Relaxed surfaces of GaV2O4 (I41/amd)

Miller indices refer to the conventional cell with roughly a = 5.9 Å, c = 8.6 Å. A slab's termination, or an adsorbate's site, needn't be the most stable one. Unless it was free, the lattice is the bulk crystal's, which may come from another functional.

A (110) slab (12 Ga, 48 O and 24 V atoms, net moment 1 μB), relaxed in r2SCAN with the first 30 atoms held:
84
Lattice="8.2963 0 0 0 8.4821 0 0 0 27.0034" pbc="T T F"
Ga 3.111 1.06 11.428
Ga 7.259 5.301 11.428
O 6.245 0.033 12.442
O 8.273 2.088 12.442
O 2.097 4.274 12.442
O 4.125 6.329 12.442
V 0 0 12.465
V 6.222 2.121 12.465
O 4.171 2.153 12.488
V 4.148 4.241 12.465
O 6.199 4.208 12.488
O 0.023 6.394 12.488
V 2.074 6.362 12.465
O 2.051 8.449 12.488
Ga 1.037 3.181 13.502
Ga 5.185 7.422 13.502
V 2.074 0 14.539
V 4.148 2.121 14.539
O 6.199 2.153 14.516
O 4.171 4.208 14.516
V 6.222 4.241 14.539
V 0 6.362 14.539
O 2.051 6.394 14.516
O 0.023 8.449 14.516
O 4.125 0.033 14.562
O 2.097 2.088 14.562
O 8.273 4.274 14.562
O 6.245 6.329 14.562
Ga 7.259 1.06 15.576
Ga 3.111 5.301 15.576
Ga 7.261 1.054 7.08
O 2.183 0.082 8.323
O 4.06 2.003 8.329
O 1.924 4.008 8.335
O 6.274 4.346 8.341
O 8.208 6.297 8.335
O 0.066 2.119 8.422
V 2.094 2.126 8.414
V 6.248 6.31 8.442
O 4.334 6.548 8.42
O 6.163 8.408 8.418
V 4.129 8.463 8.427
V 8.288 4.253 8.475
Ga 5.139 3.196 9.269
Ga 1.061 7.411 9.255
V 2.042 4.228 10.331
O 0.01 0.004 10.401
V 6.291 0.02 10.425
O 1.992 2.137 10.401
O 6.2 2.101 10.393
V 8.214 2.075 10.421
O 0.001 4.155 10.429
O 4.088 4.268 10.404
O 2.085 6.312 10.384
V 4.107 6.364 10.394
O 6.176 6.415 10.423
O 4.217 8.445 10.413
O 2.064 0.004 16.602
V 4.08 0.02 16.579
O 0.082 2.137 16.602
V 2.157 2.075 16.582
O 4.17 2.101 16.611
O 2.073 4.155 16.574
O 6.282 4.268 16.599
O 8.286 6.312 16.619
O 4.195 6.415 16.58
V 6.264 6.364 16.609
O 6.154 8.445 16.59
V 0.033 4.228 16.672
Ga 5.231 3.196 17.735
Ga 1.013 7.411 17.749
V 2.082 4.253 18.528
O 2.008 2.119 18.581
V 8.277 2.126 18.59
V 4.122 6.31 18.562
O 6.037 6.548 18.584
O 4.207 8.408 18.585
V 6.241 8.463 18.576
O 8.188 0.082 18.68
O 6.31 2.003 18.675
O 0.15 4.008 18.668
O 4.097 4.346 18.663
O 2.163 6.297 18.668
Ga 3.11 1.054 19.924

A (101) slab (6 Ga, 24 O and 12 V atoms, net moment 1.9 μB), relaxed in r2SCAN with the first 16 atoms held:
42
Lattice="5.8661 0 0 2.9328 5.1565 0 0 0 28.431" pbc="T T F"
Ga 4.399 4.209 11.502
V 4.399 0.758 12.105
Ga 1.466 2.465 12.708
O 2.965 1.566 13.329
O 5.833 1.566 13.33
O 7.332 4.216 13.319
O 4.399 4.163 13.356
V 4.399 2.427 14.517
V 2.932 5.005 14.517
V 5.865 5.005 14.517
O 1.466 0.637 15.715
O 4.399 0.691 15.678
O 2.965 3.288 15.705
O 5.833 3.288 15.705
Ga 1.466 2.389 16.326
V 4.399 4.095 16.929
V 1.473 2.548 7.486
Ga 4.412 4.202 7.454
O 1.498 0.851 8.492
O 2.879 3.394 8.569
O 5.935 3.362 8.615
O 4.413 0.911 8.746
V 2.916 1.64 9.657
V 5.869 1.67 9.67
V 7.353 4.28 9.738
O 1.482 2.503 10.848
O 5.857 0.003 10.892
O 4.37 2.453 10.903
O 5.897 5.119 10.896
Ga 4.399 0.646 17.519
O 1.466 2.377 18.195
O 4.399 2.4 18.162
O 2.97 4.912 18.174
O 5.827 4.912 18.174
V 1.466 0.645 19.379
V 2.942 3.196 19.4
V 5.855 3.196 19.399
O 4.399 4.029 20.297
O 2.882 1.487 20.447
O 5.916 1.487 20.447
O 7.332 3.972 20.451
Ga 4.399 0.589 20.657
